Relaxed structures: Fm-3m KCl(100) on P4/nmm AcOCl(001)

1 cell of KCl(100) on 1 of AcOCl(001), with [01-1] along [100]; the film is strained by −3.9% and −3.9% in the plane and +0.8% along its normal. The learned potential PET-MAD placed the film on the substrate, for up to three pairs of terminations. DFT then relaxed up to 6 Å on each side of the interface, with the rest of the substrate held and the rest of the film rigid, and the same atoms of each slab alone.

The interface (6 Ac, 12 Cl, 6 K and 6 O atoms), relaxed in r2SCAN+rVV10:
30
Lattice="4.2392 0 0 0 4.2392 0 0 0 51.2" pbc="T T F"
Cl 2.109 0.007 6.734
Ac 0.002 2.123 8.095
O 0.006 0.002 9.348
O 2.122 2.123 9.348
Ac 2.118 0.003 10.609
Cl 0 2.12 11.914
Cl 2.12 0 13.784
Ac 0 2.12 15.125
O 0 0 16.393
O 2.12 2.12 16.393
Ac 2.12 0 17.662
Cl 0 2.12 19.002
Cl 2.12 0 20.872
Ac 0.002 2.119 22.211
O 0.002 0 23.475
O 2.121 2.119 23.475
Ac 2.122 0 24.746
Cl 0.003 2.119 26.01
Cl 2.133 4.237 28.653
K 0.014 2.117 28.936
K 2.152 4.237 31.915
Cl 0.032 2.118 32.012
K 0.043 2.117 35.108
Cl 2.162 4.237 35.108
Cl 0.043 2.117 38.254
K 2.162 4.237 38.254
Cl 2.167 0.002 41.401
K 0.049 2.122 41.401
K 2.162 0 44.524
Cl 0.042 2.12 44.547

The strained slab of Fm-3m KCl(100) alone (6 Cl and 6 K atoms), relaxed in r2SCAN+rVV10:
12
Lattice="4.2392 0 0 0 4.2392 0 0 0 28.8" pbc="T T F"
Cl 2.164 0 6.536
K 0.043 2.119 6.558
K 2.189 0.006 9.681
Cl 0.066 2.126 9.683
K 0.052 2.111 12.825
Cl 2.171 4.23 12.825
Cl 0.052 2.111 15.971
K 2.171 4.23 15.971
K 0.058 2.115 19.118
Cl 2.176 4.234 19.118
K 2.171 4.233 22.241
Cl 0.051 2.113 22.264
